Relaxed surfaces of CdMgAs4 (F222)

Miller indices refer to the conventional cell with roughly a = 11.3 Å, b = 11.3 Å, c = 32.6 Å. A slab's termination, or an adsorbate's site, needn't be the most stable one. Unless it was free, the lattice is the bulk crystal's, which may come from another functional.

A (317) slab (112 As, 28 Cd and 28 Mg atoms), relaxed in r2SCAN with the first 84 atoms held:
168
Lattice="17.8993 0 0 1.8032 20.534 0 0 0 24.3709" pbc="T T F"
Cd 16.125 9.65 10.036
Cd 3.597 12.598 10.025
Mg 8.969 15.528 10.027
Mg 14.34 18.435 10.047
Mg 17.909 0.808 10.067
Cd 5.381 3.739 10.07
Cd 10.753 6.687 10.058
As 12.095 9.046 10.215
As 17.441 12.015 10.197
As 4.922 14.947 10.189
As 10.263 17.86 10.23
As 13.855 0.229 10.279
As 1.336 3.135 10.27
As 6.725 6.087 10.26
As 7.652 12.281 10.543
As 13.016 15.222 10.547
As 4.063 0.455 10.572
As 9.426 3.39 10.602
As 14.781 6.337 10.585
As 2.255 9.321 10.573
As 18.417 18.111 10.555
As 5.621 10.932 10.722
Cd 12.547 11.672 10.736
As 10.976 13.878 10.704
Mg 17.918 14.609 10.733
As 16.355 16.783 10.695
Mg 5.391 17.53 10.742
As 3.797 19.675 10.73
As 7.377 2.063 10.781
Mg 14.331 2.817 10.778
As 12.747 4.993 10.77
Cd 1.803 5.753 10.776
As 18.134 7.97 10.764
Cd 7.175 8.713 10.756
Mg 10.762 20.429 10.769
As 6.961 14.449 11.447
As 3.385 2.619 11.506
As 8.759 5.563 11.512
As 14.115 8.513 11.472
As 1.573 11.494 11.455
As 12.325 17.384 11.477
As 17.728 20.273 11.508
Mg 5.381 0.079 12.882
Mg 10.753 2.986 12.902
Cd 16.125 5.917 12.904
Cd 3.597 8.865 12.893
Cd 8.969 11.828 12.87
Cd 14.34 14.776 12.859
Mg 1.813 17.707 12.861
As 4.939 11.224 13.049
As 10.285 14.193 13.032
As 15.665 17.125 13.023
As 6.699 2.407 13.113
As 12.079 5.313 13.104
As 17.468 8.266 13.095
As 3.107 20.039 13.064
As 14.807 2.633 13.407
As 2.27 5.568 13.436
As 7.625 8.515 13.42
As 12.999 11.5 13.407
As 18.396 14.459 13.378
As 5.86 17.4 13.381
As 11.262 20.289 13.39
As 3.82 16.056 13.539
As 9.199 18.961 13.529
As 12.737 1.319 13.564
Mg 1.803 2.073 13.604
As 18.121 4.241 13.616
Mg 7.175 4.995 13.613
As 5.591 7.171 13.605
Cd 12.547 7.931 13.61
As 10.979 10.148 13.598
Cd 17.918 10.891 13.59
As 16.364 13.11 13.557
Cd 5.391 13.85 13.57
Mg 10.762 16.787 13.568
Mg 16.134 19.709 13.577
As 8.769 1.917 14.343
As 14.128 4.797 14.34
As 1.603 7.741 14.346
As 6.959 10.692 14.306
As 12.316 13.673 14.289
As 17.705 16.627 14.282
As 5.169 19.562 14.311
As 1.509 6.8 6.901
As 6.855 9.768 6.915
As 12.238 12.711 6.911
As 8.634 0.967 7.037
As 14.045 3.882 6.967
As 17.479 15.659 7.18
As 4.91 18.567 7.429
As 16.678 1.228 7.732
As 4.127 4.163 7.723
As 9.521 7.081 7.702
As 14.883 10.02 7.69
As 2.363 12.961 7.672
Mg 16.244 13.455 7.732
As 7.759 15.874 7.666
As 13.13 18.821 7.696
Mg 9.176 19.356 7.742
Cd 12.514 1.959 7.819
Cd 17.844 4.943 7.843
Cd 5.336 7.87 7.803
Cd 10.699 10.812 7.778
As 5.727 14.573 7.849
Mg 3.747 16.289 7.751
As 2.044 2.927 7.901
As 7.445 5.845 7.909
Cd 13.495 6.218 7.947
As 12.804 8.773 7.881
Cd 0.978 9.102 7.942
As 18.215 11.665 7.874
As 11.08 17.523 7.89
As 16.402 20.524 7.917
Cd 8.2 3.319 8.005
Mg 6.383 12.007 8.129
Mg 11.82 14.972 8.108
Mg 2.945 0.493 8.19
Mg 17.237 18.034 8.158
As 3.296 6.323 8.542
As 8.665 9.248 8.505
As 14.044 12.193 8.508
As 10.487 0.422 8.576
As 15.845 3.377 8.592
As 1.529 15.11 8.559
As 6.995 18.028 8.554
Mg 16.129 2.317 15.706
Mg 3.581 5.247 15.743
Cd 8.945 8.118 15.749
Cd 14.301 11.067 15.739
Cd 1.806 13.97 15.749
Mg 12.522 19.933 15.706
Mg 17.45 7.217 15.843
Cd 7.045 16.996 15.816
Mg 6.767 1.347 15.867
Mg 12.137 4.283 15.895
As 15.677 13.421 15.943
As 3.17 16.325 15.922
Mg 3.197 18.935 15.859
As 8.528 19.268 15.922
As 0.42 0.83 15.996
As 12.076 1.675 15.972
As 5.768 3.75 16.045
As 17.461 4.602 16.016
As 4.949 7.522 15.994
Cd 4.816 10.145 15.985
As 10.321 10.464 15.984
Cd 10.251 13.077 15.976
As 9.352 15.538 15.975
Cd 15.667 16.028 15.957
As 14.763 18.49 16.007
As 11.209 6.722 16.087
As 16.559 9.68 16.071
As 5.866 13.676 16.328
As 3.87 12.448 16.633
As 11.228 16.664 16.718
As 2.252 1.983 16.809
As 7.612 4.9 16.818
As 13.034 7.915 16.837
As 18.375 10.881 16.836
As 16.597 19.633 16.819
As 14.14 1.343 17.184
As 1.622 4.231 17.216
As 5.17 15.83 17.218
As 10.57 18.905 17.162
As 6.979 7.153 17.253
As 12.341 10.156 17.284
As 17.67 13.122 17.267

A (102) slab (84 As, 21 Cd and 21 Mg atoms), relaxed in r2SCAN with the first 54 atoms held:
126
Lattice="11.3225 0 0 5.6612 19.8204 0 0 0 28.751" pbc="T T F"
Cd 5.661 18.536 11.43
As 6.748 11.944 11.601
As 10.242 2.127 11.654
Cd 8.492 14.016 11.733
As 4.558 6.165 11.832
As 6.726 16.078 11.876
Mg 5.661 9.524 12.054
As 6.736 3.046 12.341
As 4.605 12.91 12.276
Mg 8.492 5.076 12.406
As 6.736 7.106 12.472
As 10.266 17.063 12.536
Mg 5.661 0.629 12.759
As 12.387 13.895 12.937
As 4.558 3.988 12.98
Cd 14.153 15.957 13.08
As 10.242 8.026 13.159
As 12.409 18.029 13.212
Cd 11.322 11.437 13.382
As 12.425 4.919 13.627
As 10.258 14.871 13.614
Mg 2.831 6.96 13.714
As 12.396 8.989 13.81
As 15.91 18.992 13.874
Mg 11.322 2.528 14.077
As 10.248 5.847 14.286
As 6.717 15.834 14.306
Cd 8.492 17.883 14.417
As 1.081 0.117 14.548
As 4.575 9.946 14.48
Cd 5.661 13.375 14.728
As 6.742 6.813 14.907
Cd 8.492 8.868 15.038
As 15.897 16.805 14.975
As 6.717 10.916 15.149
As 4.587 1.083 15.17
Mg 5.661 4.402 15.378
As 4.587 7.759 15.581
As 12.396 17.762 15.646
Mg 14.153 19.791 15.741
As 6.764 2.011 15.828
As 10.258 11.879 15.841
Cd 11.322 15.313 16.073
As 12.409 8.722 16.243
As 10.242 18.724 16.296
Cd 14.153 10.793 16.375
As 10.22 2.942 16.475
As 12.387 12.855 16.518
Mg 11.322 6.301 16.696
As 10.266 9.688 16.919
Mg 2.831 1.854 17.049
As 6.736 19.644 16.983
As 12.397 3.884 17.114
As 4.605 13.84 17.179
As 10.163 9.446 7.211
As 10.13 7.164 7.723
As 12.231 10.577 7.704
As 10.198 0.523 7.919
As 12.304 6.411 8.052
Mg 13.75 8.542 8.135
As 6.753 17.172 8.11
As 15.914 18.018 8.154
As 1.079 1.372 8.413
As 4.552 11.322 8.43
Mg 11.822 3.915 8.581
As 4.577 2.383 9.093
Mg 8.475 10.2 9.102
As 6.696 12.194 9.14
Cd 6.288 14.777 9.063
Cd 8.327 18.995 9.069
As 12.276 19.031 9.133
As 6.758 8.179 9.207
As 4.597 9.139 9.519
Mg 6.185 5.742 9.841
As 10.165 13.259 9.77
As 6.739 3.203 9.853
Cd 8.402 0.907 10.025
As 12.317 10.149 10.146
As 4.695 0.229 10.269
Cd 14.162 12.178 10.277
Cd 12.057 16.769 10.342
As 10.178 4.29 10.533
As 12.309 14.146 10.492
Mg 11.507 7.643 10.688
As 1.046 1.185 10.897
As 10.187 11.112 10.949
Mg 2.959 3.139 11.054
As 12.406 5.197 11.198
As 4.577 15.101 11.184
Mg 5.829 17.207 17.458
As 10.181 0.761 17.612
As 6.703 10.639 17.564
As 4.511 4.741 17.843
Cd 8.622 12.638 17.861
As 6.76 14.731 17.917
Cd 5.635 8.175 18.127
As 6.813 1.673 18.276
As 4.561 11.65 18.265
Mg 12.019 18.857 18.306
Mg 8.587 3.731 18.493
As 6.695 5.673 18.555
As 10.382 15.694 18.579
As 4.581 2.418 18.87
Cd 14.041 14.938 18.895
As 12.403 12.637 18.97
Cd 12.051 10.021 19.131
As 10.334 6.676 19.177
Mg 0.455 1.142 19.613
As 1.093 3.691 19.612
Cd 2.708 6.127 19.612
As 10.274 13.521 19.74
As 12.3 16.725 19.693
Mg 8.272 16.439 19.825
As 6.619 18.414 20.113
Cd 8.276 7.816 20.299
As 10.254 4.537 20.375
As 12.168 7.77 20.377
Cd 6.366 11.876 20.363
As 6.688 14.462 20.413
Mg 4.674 4.189 20.642
As 4.538 8.767 20.598
As 15.821 17.59 20.608
As 4.512 15.281 21.003
As 6.782 5.564 21.07
As 6.677 9.547 21.381
As 4.613 6.593 21.699
